Relaxed point defects in Al2AsP (P-4m2)

Each is one defect in a periodic cell, named by the atoms that it adds and removes. Nearby atoms may have rearranged, and its site needn't be the most stable one. Unless it was free, the lattice is the bulk crystal's, which may come from another functional.

Be in place of one Al atom (Al23As12BeP12, charge +1), loosely relaxed in r2SCAN:
48
Lattice="-3.9433 -7.8866 -5.5781 3.9433 -7.8866 5.5781 -7.8866 3.9433 5.5781" pbc="T T T"
P -5.81 -5.913 -2.872
P -2.071 -5.913 -2.869
Al -1.99 -7.853 -1.465
Al -5.913 -7.848 -1.469
Al -5.91 -3.985 -1.463
Al -1.988 -3.974 -1.464
Al -1.956 -11.85 -1.421
As 0.006 -15.627 0.04
As 0.007 -11.975 0.037
As -3.949 -7.885 -0.022
As -3.948 -3.956 -0.014
As -7.878 -3.944 -0.014
Al -3.941 -9.862 1.444
Al -7.886 -5.914 1.439
Al -3.964 -1.969 1.439
Al 0.009 -9.906 1.477
Al -3.955 -5.922 1.454
Al -0.004 -5.914 1.464
Al -7.931 -1.978 1.452
Al -0.007 -1.924 1.472
Be 0.002 -13.8 1.567
P -5.911 -9.857 2.776
P -1.971 -9.873 2.782
P -9.852 -5.914 2.789
P -5.928 -5.928 2.798
P -1.978 -5.918 2.782
P -5.939 -1.973 2.782
P -1.988 -1.96 2.777
Al -5.92 -11.815 4.148
Al -1.975 -7.892 4.135
Al -5.91 -3.943 4.125
Al -1.977 -3.94 4.13
Al -5.909 0.005 4.121
Al -5.919 -7.905 4.151
Al 1.988 -7.87 4.159
As -3.94 -7.893 5.576
As -0.003 -7.881 5.561
As -7.895 -3.966 5.552
As -3.945 -3.946 5.569
As -0.003 -3.942 5.556
As -7.894 0.019 5.554
As -3.939 0.01 5.557
Al -3.922 -5.916 7.019
Al 0.046 -5.912 7.045
Al -3.931 -1.965 7.006
P -5.908 -1.973 8.344
P -5.893 -5.916 8.369
P -1.955 -5.902 8.369

Be in place of one Al atom (Al23As12BeP12, atomic moments summing to 0.5 μB), loosely relaxed in r2SCAN:
48
Lattice="-3.9433 -7.8866 -5.5781 3.9433 -7.8866 5.5781 -7.8866 3.9433 5.5781" pbc="T T T"
P -5.814 -5.913 -2.868
P -2.079 -5.915 -2.869
P -1.971 -9.858 -2.784
Al -5.912 -7.847 -1.474
Al -2.001 -7.85 -1.47
Al -5.913 -3.984 -1.467
Al -1.999 -3.981 -1.468
Al -1.961 -11.843 -1.417
As -3.955 -7.888 -0.008
As -0.016 -7.907 -0.02
As -3.955 -3.951 -0.003
As -7.883 -3.948 -0.01
As -0.014 -3.926 -0.02
As -0.001 -15.639 0.054
As -0.002 -11.964 0.054
Al -3.947 -9.86 1.438
Al -7.894 -5.915 1.433
Al -3.958 -5.921 1.441
Al -7.94 -1.979 1.444
Al -3.966 -1.971 1.433
Be -0.01 -13.802 1.529
Al 0.001 -9.903 1.462
Al -0.008 -5.914 1.454
Al -0.013 -1.927 1.459
P -5.918 -9.857 2.783
P -1.976 -9.868 2.789
P -5.931 -5.928 2.797
P -1.982 -5.919 2.787
P -5.944 -1.974 2.783
P -1.991 -1.964 2.785
Al -1.977 -7.892 4.139
Al -5.918 -3.945 4.126
Al -1.975 -3.941 4.134
Al -5.914 0.002 4.125
Al -5.934 -11.818 4.153
Al -5.935 -7.902 4.156
Al 1.984 -7.874 4.163
As -3.947 -7.89 5.58
As -0.008 -7.88 5.577
As -3.948 -3.944 5.573
As -0.006 -3.945 5.574
As -3.939 0.006 5.561
Al -3.934 -5.916 7.017
Al 0.042 -5.911 7.041
Al -3.94 -1.965 7.005
P -5.903 -5.916 8.376
P -1.963 -5.904 8.373
P -5.915 -1.971 8.356

Be in place of one Al atom (Al47As24BeP24, charge -1), relaxed in r2SCAN:
96
Lattice="0 7.8866 11.1562 7.8866 -11.8298 0 7.8866 11.8298 0" pbc="T T T"
As 7.887 -3.961 0.002
As 3.943 -3.945 0.002
As 11.831 -3.944 0.001
As 3.936 0.006 0.001
As 11.838 0.007 0
As 3.936 3.939 0
As 11.839 3.937 0
As 7.888 7.902 0.004
As 7.885 -11.704 0.081
As 7.885 -8.011 0.083
Be 7.889 -9.858 1.449
Al 7.888 -5.975 1.412
Al 3.94 -1.966 1.439
Al 7.889 -1.982 1.436
Al 11.837 -1.965 1.438
Al 7.888 1.971 1.44
Al 3.938 5.908 1.44
Al 7.888 5.924 1.44
Al 11.839 5.907 1.44
Al 7.888 9.917 1.409
Al 3.886 1.973 1.462
Al 11.891 1.972 1.463
P 1.863 1.975 2.714
P 13.914 1.972 2.711
P 5.922 -5.924 2.788
P 9.853 -5.925 2.789
P 5.917 -1.973 2.79
P 9.859 -1.974 2.79
P 5.901 1.972 2.781
P 9.872 1.971 2.781
P 5.914 5.916 2.792
P 9.859 5.917 2.791
P 5.921 9.868 2.786
P 9.852 9.869 2.786
Al 5.918 -3.953 4.131
Al 9.859 -3.954 4.132
Al 1.96 0.047 4.096
Al 5.91 0.005 4.135
Al 9.866 0.004 4.135
Al 13.815 0.047 4.096
Al 1.961 3.897 4.102
Al 5.91 3.937 4.137
Al 9.868 3.938 4.136
Al 13.815 3.896 4.099
Al 5.916 7.897 4.13
Al 9.861 7.898 4.129
As 7.885 -7.884 5.573
As 7.887 -3.94 5.578
As 3.93 0.005 5.568
As 7.887 0.002 5.573
As 11.845 0.005 5.568
As 3.932 3.937 5.574
As 7.888 3.937 5.575
As 11.844 3.938 5.574
As 3.945 7.887 5.579
As 7.888 7.884 5.577
As 11.831 7.888 5.579
As 7.886 11.83 5.571
Al 7.89 -5.919 7.016
Al 7.887 -1.968 7.024
Al 3.948 1.967 7.021
Al 7.889 1.968 7.024
Al 11.828 1.967 7.021
Al 3.933 5.911 7.018
Al 7.889 5.909 7.015
Al 11.844 5.912 7.018
Al 3.939 9.866 7.017
Al 7.889 9.864 7.01
Al 11.837 9.866 7.017
Al 7.888 13.802 7.008
P 5.916 -1.97 8.371
P 9.857 -1.968 8.37
P 5.92 1.961 8.376
P 9.855 1.96 8.377
P 1.965 5.928 8.379
P 5.913 5.912 8.364
P 9.861 5.912 8.364
P 13.811 5.925 8.376
P 5.916 9.858 8.363
P 9.859 9.857 8.365
P 5.917 13.801 8.37
P 9.856 13.801 8.369
Al 1.97 3.947 9.713
Al 5.917 3.937 9.714
Al 9.858 3.937 9.713
Al 13.807 3.947 9.713
Al 5.905 7.886 9.716
Al 9.87 7.885 9.717
Al 13.849 7.897 9.75
Al 5.907 11.828 9.719
Al 9.869 11.828 9.719
Al 5.964 -0.01 9.751
Al 9.811 -0.011 9.753
Al 1.926 7.9 9.751
As 7.887 7.882 11.151
As 7.887 11.834 11.155

Mn in place of one Al atom (Al23As12MnP12, charge +4, atomic moments summing to 2.5 μB), relaxed in r2SCAN:
48
Lattice="-3.9433 -7.8866 -5.5781 3.9433 -7.8866 5.5781 -7.8866 3.9433 5.5781" pbc="T T T"
As -3.936 -7.85 -5.513
P -5.905 -5.915 -2.833
Al -5.889 -7.93 -1.474
Al -1.989 -7.925 -1.458
Al -5.881 -3.913 -1.466
Al -1.981 -3.913 -1.463
Al -1.98 -11.856 -1.446
As -3.949 -7.883 -0.026
As -0.02 -7.894 -0.027
As -7.87 -3.983 -0.045
As -3.939 -3.953 -0.023
As 0.003 -11.866 0.067
Al -0.001 -5.916 1.433
Al -7.852 -1.974 1.414
Mn 0.006 -13.8 1.497
Al -3.944 -9.848 1.477
Al 0.005 -9.827 1.492
Al -7.881 -5.94 1.471
Al -3.948 -5.926 1.497
Al -3.957 -1.983 1.478
Al 0.009 -2.004 1.487
P -9.851 -1.982 2.746
P -5.918 -9.852 2.783
P -1.976 -9.843 2.784
P -9.839 -5.943 2.794
P -5.93 -5.935 2.8
P -1.961 -5.915 2.773
P -5.927 -1.98 2.789
P -1.976 -1.993 2.769
Al -5.902 -11.8 4.128
Al -5.904 -7.909 4.139
Al -1.969 -7.873 4.121
Al 1.968 -7.849 4.128
Al -5.941 -3.954 4.131
Al -1.977 -3.954 4.118
Al -5.939 0 4.121
As -3.948 -3.926 5.533
As -3.936 0 5.508
As -3.935 -7.858 5.555
As 0.002 -7.892 5.561
As -0.003 -3.933 5.557
As -7.901 0.007 5.55
Al -0.041 -5.906 7.023
Al -3.944 -1.97 7.05
Al -3.947 -5.89 7.051
P -5.901 -5.883 8.379
P -1.983 -5.894 8.382
P -5.916 -1.961 8.354

Mn in place of one Al atom (Al23As12MnP12, charge +2, atomic moments summing to 2.5 μB), relaxed in r2SCAN:
48
Lattice="-3.9433 -7.8866 -5.5781 3.9433 -7.8866 5.5781 -7.8866 3.9433 5.5781" pbc="T T T"
As -3.929 -7.848 -5.523
P -5.913 -5.915 -2.83
Al -5.899 -7.925 -1.456
Al -5.888 -3.914 -1.459
Al -2.001 -11.857 -1.444
Al -2.002 -7.923 -1.444
Al -1.998 -3.909 -1.444
As -3.952 -11.816 -0.003
As -3.952 -7.882 -0.005
As -7.871 -3.966 -0.009
As -3.948 -3.956 -0.001
As 0.013 -11.871 0.053
Al -3.95 -9.85 1.432
Al -7.872 -5.936 1.431
Al -3.947 -5.924 1.448
Al -0.004 -5.914 1.449
Al -7.848 -1.977 1.394
Al -3.955 -1.982 1.429
Mn 0.004 -13.799 1.507
Al -0.002 -9.835 1.502
Al 0.001 -1.995 1.502
P -5.923 -9.855 2.779
P -1.988 -9.845 2.788
P -9.832 -5.935 2.796
P -5.924 -5.93 2.798
P -1.968 -5.916 2.781
P -9.851 -1.977 2.757
P -5.918 -1.977 2.791
P -1.986 -1.988 2.782
Al -5.873 -11.803 4.114
Al -5.874 -7.908 4.121
Al -1.977 -7.874 4.126
Al 1.947 -7.854 4.135
Al -5.915 -3.952 4.123
Al -1.988 -3.954 4.127
Al -5.914 0 4.118
As -3.935 -7.871 5.591
As -0.006 -7.893 5.581
As -7.896 -3.953 5.555
As -3.949 -3.941 5.572
As -7.894 0.012 5.555
As -3.939 0.006 5.55
Al -3.941 -5.894 7.013
Al -0.047 -5.907 6.973
Al -3.94 -1.969 6.993
P -5.897 -5.891 8.378
P -1.978 -5.901 8.382
P -5.905 -1.967 8.358

Mn in place of one Al atom (Al23As12MnP12, atomic moments summing to 3.7 μB), relaxed in r2SCAN:
48
Lattice="-3.9433 -7.8866 -5.5781 3.9433 -7.8866 5.5781 -7.8866 3.9433 5.5781" pbc="T T T"
P -1.966 -9.839 -2.781
P -5.958 -5.919 -2.772
Al -1.995 -11.839 -1.468
Al -5.933 -7.872 -1.429
Al -1.965 -7.869 -1.432
Al -5.93 -3.963 -1.43
Al -1.965 -3.949 -1.427
As -7.898 -7.882 0.014
As -3.944 -7.884 -0.004
As -7.896 -3.933 0.015
As -3.945 -3.944 0.001
Al -3.932 -9.864 1.416
Al -7.89 -5.908 1.44
Al -3.941 -5.914 1.433
Al -0.007 -5.915 1.44
Al -3.939 -1.97 1.436
Mn 0.003 -13.8 1.488
Al -0.003 -9.902 1.466
Al -7.875 -1.965 1.457
Al -0.003 -1.929 1.47
P -5.901 -9.861 2.759
P -1.978 -9.877 2.792
P -5.912 -5.911 2.782
P -1.973 -5.919 2.787
P -9.814 -1.961 2.812
P -5.898 -1.967 2.796
P -1.976 -1.959 2.798
Al -5.895 -11.821 4.112
Al -5.885 -7.896 4.103
Al -1.969 -7.895 4.129
Al 1.942 -7.887 4.11
Al -5.908 -3.944 4.129
Al -1.972 -3.943 4.129
Al -5.912 0.007 4.135
As -7.878 -7.923 5.515
As -3.936 -7.893 5.573
As -0.005 -7.887 5.576
As -7.876 -3.97 5.582
As -0.003 -3.956 5.57
As -3.941 -3.947 5.574
As -7.878 0.028 5.588
Al -3.949 -5.92 7.007
Al -0.01 -5.919 7.027
Al -3.944 -1.975 7.007
P -5.921 -1.977 8.346
P -5.911 -5.932 8.368
P -1.988 -5.916 8.363
As -3.95 -3.908 11.101

Mn in place of one Al atom (Al23As12MnP12, charge -2, atomic moments summing to 4.2 μB), loosely relaxed in r2SCAN:
48
Lattice="-3.9433 -7.8866 -5.5781 3.9433 -7.8866 5.5781 -7.8866 3.9433 5.5781" pbc="T T T"
P -1.979 -9.835 -2.792
P -5.978 -5.914 -2.743
Al -1.956 -11.816 -1.463
Al -5.933 -7.866 -1.437
Al -1.952 -7.866 -1.44
Al -5.94 -3.958 -1.438
Al -1.956 -3.959 -1.44
As -3.941 -7.887 -0.003
As -7.906 -3.925 0.01
As -3.944 -3.94 -0.004
As 0.01 -3.942 0.014
Al -3.94 -9.863 1.432
Al 0.003 -9.888 1.412
Al -7.898 -5.901 1.44
Al -3.941 -5.911 1.431
Al 0.007 -5.917 1.439
Al -3.929 -1.968 1.436
Al 0.006 -1.943 1.416
Mn -0.001 -13.794 1.509
Al -7.89 -1.967 1.465
P -5.912 -9.863 2.776
P -1.967 -9.871 2.784
P -5.911 -5.904 2.774
P -1.97 -5.915 2.786
P 1.969 -5.922 2.786
P -9.801 -1.969 2.838
P -5.894 -1.969 2.788
P -1.962 -1.96 2.792
Al -5.938 -11.841 4.126
Al -5.933 -7.88 4.117
Al -1.97 -7.896 4.124
Al 1.985 -7.91 4.119
Al -5.912 -3.941 4.128
Al -1.963 -3.938 4.126
Al -5.916 0.002 4.134
As -7.888 -7.875 5.532
As -3.945 -7.9 5.563
As 0.003 -7.886 5.569
As 0.007 -3.951 5.569
As -7.87 -3.947 5.589
As -3.937 -3.947 5.574
As -3.956 -0.002 5.597
Al -3.956 -5.93 7.006
Al -0.003 -5.92 7.03
Al -3.95 -1.977 7.023
P -5.922 -5.939 8.355
P -1.987 -5.926 8.352
As -3.951 -3.953 11.12

Mn in place of one Al atom (Al23As12MnP12, charge -1, atomic moments summing to 4.3 μB), relaxed in r2SCAN:
48
Lattice="-3.9433 -7.8866 -5.5781 3.9433 -7.8866 5.5781 -7.8866 3.9433 5.5781" pbc="T T T"
P -1.977 -9.842 -2.792
P -5.983 -5.915 -2.756
Al -1.957 -11.813 -1.449
Al -5.935 -7.869 -1.444
Al -1.948 -7.869 -1.442
Al -5.941 -3.957 -1.445
Al -1.951 -3.959 -1.445
As -3.941 -7.887 -0.011
As -7.9 -3.929 0.009
As -3.942 -3.941 -0.016
As 0.01 -3.946 0.014
Al -3.946 -9.86 1.429
Al -0.002 -9.878 1.414
Al -7.894 -5.903 1.439
Al -3.94 -5.911 1.422
Al 0.009 -5.915 1.441
Al -3.927 -1.971 1.428
Al 0.008 -1.952 1.415
Mn -0.002 -13.8 1.494
Al -7.882 -1.968 1.463
P -5.913 -9.861 2.784
P -1.974 -9.865 2.781
P 1.959 -9.876 2.779
P -5.906 -5.905 2.773
P -1.971 -5.915 2.784
P 1.968 -5.919 2.797
P -9.796 -1.971 2.827
P -5.888 -1.97 2.786
P -1.961 -1.965 2.786
Al -5.933 -11.844 4.133
Al -5.93 -7.876 4.128
Al -1.974 -7.894 4.128
Al 1.985 -7.909 4.13
Al -5.913 -3.941 4.132
Al -1.969 -3.938 4.129
Al -5.915 0 4.137
As -7.886 -7.866 5.543
As -3.945 -7.895 5.57
As 0 -7.886 5.566
As -7.872 -3.942 5.59
As -3.941 -3.945 5.578
As 0.001 -3.949 5.57
As -3.951 -0.005 5.597
Al -3.96 -5.926 7.012
Al -0.01 -5.92 7.026
Al -3.951 -1.977 7.028
P -1.988 -5.926 8.354
As -3.946 -3.964 11.125

Mn in place of one Al atom (Al23As12MnP12, charge +1, atomic moments summing to 3.1 μB), loosely relaxed in r2SCAN:
48
Lattice="-3.9433 -7.8866 -5.5781 3.9433 -7.8866 5.5781 -7.8866 3.9433 5.5781" pbc="T T T"
As -3.932 -7.844 -5.528
P -5.981 -5.923 -2.864
Al -5.925 -7.907 -1.472
Al -1.977 -7.899 -1.458
Al -5.911 -3.941 -1.481
Al -1.972 -3.935 -1.457
Al -2 -11.86 -1.418
As 0.012 -11.873 0.046
As -7.881 -7.88 -0.01
As -3.954 -7.881 -0.035
As -7.86 -3.96 -0.005
As -3.948 -3.962 -0.031
Al -3.955 -9.849 1.411
Al -7.869 -5.926 1.438
Al -3.954 -5.926 1.424
Al -7.797 -1.974 1.409
Al -3.935 -1.984 1.406
Al -0.005 -9.837 1.496
Al -0.008 -5.914 1.452
Al 0.011 -1.992 1.497
Mn 0.004 -13.801 1.574
P -9.783 -1.977 2.725
P -5.911 -9.849 2.78
P -1.997 -9.85 2.775
P 1.979 -9.832 2.813
P -9.828 -5.938 2.806
P -5.915 -5.929 2.802
P -1.984 -5.916 2.772
P -5.873 -1.976 2.789
P -1.981 -1.988 2.772
Al -5.883 -11.794 4.141
Al -5.879 -7.907 4.146
Al -1.981 -7.878 4.118
Al -1.995 -3.951 4.121
Al -5.899 -3.947 4.125
Al -5.904 -0.002 4.128
Al 1.946 -7.848 4.158
As -3.923 -7.874 5.587
As -0.027 -7.883 5.575
As -7.881 -3.948 5.557
As -3.947 -3.943 5.582
As -0.033 -3.942 5.572
As -7.881 0.004 5.562
Al -3.957 -5.902 7.021
Al -0.096 -5.908 7.001
Al -3.938 -1.969 7.006
P -2.017 -5.897 8.4
P -5.911 -1.965 8.359

One interstitial H atom (Al16As8HP8, net moment 1 μB), relaxed in r2SCAN with the lattice free:
33
Lattice="7.8847 0.0001 5.5745 7.8857 -0.0001 -5.5758 0.0005 7.9089 -5.5751" pbc="T T T"
Al 7.89 5.929 -9.654
Al 5.91 7.849 -6.987
Al 9.869 7.849 -6.987
As 7.889 7.837 -5.554
As 7.888 3.897 -5.544
As 3.947 7.851 -5.544
As 11.832 7.852 -5.544
Al 3.938 1.927 -4.122
Al 7.889 1.93 -4.096
Al 11.841 1.926 -4.122
Al 3.938 5.867 -4.122
Al 7.889 5.863 -4.096
Al 11.841 5.868 -4.122
P 1.98 1.921 -2.752
P 5.904 1.901 -2.769
P 9.875 1.899 -2.77
P 1.98 5.873 -2.752
P 5.904 5.893 -2.769
P 9.875 5.895 -2.77
P 13.798 5.873 -2.753
H 7.898 3.895 -2.074
Al 5.974 3.897 -1.458
Al 9.799 3.897 -1.463
Al 1.979 3.897 -1.404
Al 13.796 3.897 -1.405
Al 5.909 7.854 -1.411
Al 9.869 7.854 -1.411
As 3.977 3.897 0.006
As 11.797 3.897 0.004
As 7.889 7.865 0.021
As 7.886 3.897 0.123
Al 7.889 1.865 1.497
P 5.912 1.921 2.822

One Al vacancy (Al31As16P16, net moment 3 μB), relaxed in r2SCAN:
63
Lattice="0 0 -11.1562 -7.8866 7.8866 -5.5781 15.7731 0 11.1562" pbc="T T T"
Al -5.927 7.882 -12.615
As -0.002 0.149 -11.093
As -0.002 3.797 -11.092
As -0.002 7.856 -11.15
Al -0.002 5.837 -9.725
Al -3.956 5.917 -9.715
P -5.926 5.935 -8.354
P -1.974 5.92 -8.38
P 1.97 5.919 -8.38
P 2.061 1.973 -8.337
Al -1.963 3.951 -7.037
Al 1.96 3.951 -7.037
As -0.002 0.001 -5.585
As 3.941 0.003 -5.587
As -3.945 3.944 -5.587
As -0.002 3.946 -5.585
As 3.941 3.944 -5.587
As 7.885 3.978 -5.572
As -3.934 7.885 -5.585
As -0.002 7.883 -5.582
As 3.931 7.885 -5.584
Al -0.002 1.973 -4.142
Al 3.94 1.973 -4.147
Al 7.885 1.973 -4.145
Al -3.933 5.916 -4.137
Al -0.002 5.911 -4.135
Al 3.93 5.916 -4.137
Al 7.885 5.996 -4.147
P 1.975 1.973 -2.798
P 5.915 1.973 -2.797
P 9.855 1.973 -2.797
P -1.964 5.898 -2.776
P 1.961 5.898 -2.776
P 5.913 5.914 -2.802
P 9.857 5.914 -2.802
Al 5.918 -0.001 -1.45
Al 9.852 -0.001 -1.45
Al 5.917 3.947 -1.45
Al 9.852 3.947 -1.45
Al 5.923 7.882 -1.459
Al 1.947 0.032 -1.41
Al -1.95 3.915 -1.41
Al 1.946 3.915 -1.41
Al -1.968 7.879 -1.443
Al 1.965 7.879 -1.443
As 3.952 3.948 -0.007
As 7.885 3.95 -0.004
As 11.817 3.948 -0.006
Al 3.967 1.973 1.426
Al 7.885 1.973 1.43
Al 11.803 1.973 1.427
Al 3.953 5.917 1.441
Al 7.885 5.923 1.443
P 5.931 1.973 2.796
P 9.839 1.973 2.796
P 13.709 1.973 2.819
P 5.922 5.935 2.802
Al 5.919 3.955 4.135
Al 9.851 3.955 4.135
As 11.828 0.003 5.569
Al 11.83 1.973 7.009
P 13.795 1.973 8.358
Al 13.823 0.032 9.746
